Relaxed structures from a DFT study of the aqueous cleavage of the Si-C bond of Si(OH)3-CH2SiH3 (a cluster model of SiC or SiCO) by acid hydrolysis with H3O⁺; 3 further explicit waters

They can include metastable forms and fragments. Learned potentials proposed many of the starting structures.

The reactants' complex (1 C, 17 H, 7 O and 2 Si atoms, charge +1, singlet), relaxed in B3LYP-D4 in a continuum of water:
27
pbc="F F F"
O -0.697 -1.685 0.516
Si 0.058 -0.312 1.065
O 1.509 -0.305 0.266
O -0.739 1.036 0.62
C 0.273 -0.316 2.895
Si 1.037 1.21 3.679
O 1.907 0.732 -2.224
O -0.43 -2.442 -2.107
O -2.063 1.266 -1.78
O -0.302 -0.123 -3.149
H -1.532 -1.958 0.928
H -2.956 0.882 -1.757
H -1.2 1.106 -0.249
H -0.714 -0.481 3.364
H 0.9 -1.186 3.162
H 1.231 0.999 5.137
H 2.361 1.509 3.074
H 0.161 2.395 3.494
H 1.963 1.7 -2.189
H 1.832 0.433 -1.284
H 2.141 -1.023 0.427
H -0.57 -2.257 -1.147
H -1.199 -2.96 -2.392
H -2.185 2.185 -2.069
H -1.017 0.421 -2.692
H -0.374 -1.083 -2.765
H 0.605 0.258 -2.82

The products' complex (1 C, 17 H, 7 O and 2 Si atoms, charge +1, singlet), relaxed in B3LYP-D4 in a continuum of water:
27
pbc="F F F"
O -0.391 -1.61 -0.747
Si 0.679 -1.879 0.439
O 0.427 -3.35 1.084
O 2.177 -1.68 -0.229
C -1.839 1.65 0.38
Si -3.067 0.268 0.65
O 2.34 0.821 -1.202
O 1.753 1.72 1.081
O 0.625 -0.793 1.67
O 0.055 0.567 -2.419
H 2.529 1.901 1.637
H 0.284 -4.113 0.503
H 2.143 1.292 -0.286
H -1.656 2.194 1.32
H -0.879 1.25 0.022
H -3.387 -0.437 -0.619
H -4.344 0.799 1.204
H -2.542 -0.734 1.618
H 2.455 -0.142 -0.954
H 1.479 0.844 -1.742
H -2.218 2.366 -0.367
H -0.288 -0.841 -1.355
H 2.963 -1.902 0.296
H 1.345 0.904 1.451
H -0.151 -0.772 2.252
H -0.585 1.292 -2.316
H 0.095 0.383 -3.372

An intermediate (1 C, 17 H, 7 O and 2 Si atoms, charge +1, singlet), relaxed in B3LYP-D4 in a continuum of water:
27
pbc="F F F"
O 0.907 2.255 -0.365
Si 0.643 0.903 0.421
O 1.85 0.526 1.396
O -0.856 0.682 0.945
C 0.795 -0.621 -1.123
Si 0.929 -1.954 -2.511
O -0.963 3.298 -1.797
O -1.255 -1.323 2.521
O 1.491 -1.581 2.965
O -2.922 1.793 -0.648
H 0.187 2.703 -0.936
H 1.779 -0.264 2.01
H 1.798 -0.172 -1.2
H -0.054 -0.037 -1.514
H 0.598 -1.272 -0.256
H -0.361 -2.673 -2.556
H 1.197 -1.245 -3.779
H 2.04 -2.858 -2.149
H -1.11 4.236 -1.6
H -1.074 -0.11 1.553
H -1.765 2.824 -1.455
H -0.334 -1.575 2.761
H -1.625 -2.098 2.069
H 1.93 -2.388 2.649
H 1.788 -1.471 3.884
H -3.297 1.116 -1.233
H -2.314 1.307 -0.052

An intermediate (1 C, 17 H, 7 O and 2 Si atoms, charge +1, singlet), relaxed in B3LYP-D4 in a continuum of water:
27
pbc="F F F"
O -2.764 1.337 -1.716
Si -1.585 0.632 -0.866
O -2.096 0.508 0.643
O -0.578 -0.346 -1.529
C 1.608 2.424 -2.231
Si 0.854 2.455 -0.546
O -0.836 -0.965 2.406
O -1.237 -3.307 0.982
O 0.621 -2.185 -0.449
O 1.832 -1.123 1.681
H -0.106 -2.707 0.036
H -2.103 -3.329 0.546
H 0.105 -1.354 -0.938
H 1.581 1.408 -2.651
H 2.66 2.749 -2.158
H 0.739 3.791 0.078
H 1.352 1.445 0.407
H -0.651 2.105 -0.699
H -1.002 -0.751 3.336
H 0.143 -0.949 2.284
H 1.076 3.113 -2.906
H -2.672 1.441 -2.677
H -1.281 -2.555 1.616
H 1.178 -1.789 0.283
H -1.592 -0.03 1.33
H 2.337 -0.303 1.558
H 2.417 -1.716 2.18

An intermediate (1 C, 17 H, 7 O and 2 Si atoms, charge +1, singlet), relaxed in B3LYP-D4 in a continuum of water:
27
pbc="F F F"
O 1.467 -1.858 -0.284
Si 1.159 -0.435 0.333
O 2.217 0.045 1.421
O 0.455 0.638 -0.616
C -2.393 -1.534 0.018
Si -1.679 -0.714 1.507
O 0.34 3.072 0.151
O -0.656 -0.249 -3.071
O 0.199 -2.721 -2.323
O 1.993 2.508 2.331
H 0.95 -2.239 -1.092
H 2.174 0.973 1.809
H 2.831 2.992 2.415
H -2.04 -2.574 -0.058
H -2.125 -0.99 -0.9
H -1.863 -1.419 2.791
H -0.114 -0.839 1.397
H -1.864 0.745 1.619
H 0.394 1.633 -0.356
H 0.753 3.689 -0.474
H -3.491 -1.541 0.115
H -0.184 0.121 -3.833
H -0.277 0.204 -2.289
H -0.569 -3.254 -2.063
H -0.177 -1.881 -2.699
H 0.926 3.066 0.943
H 1.576 2.561 3.207
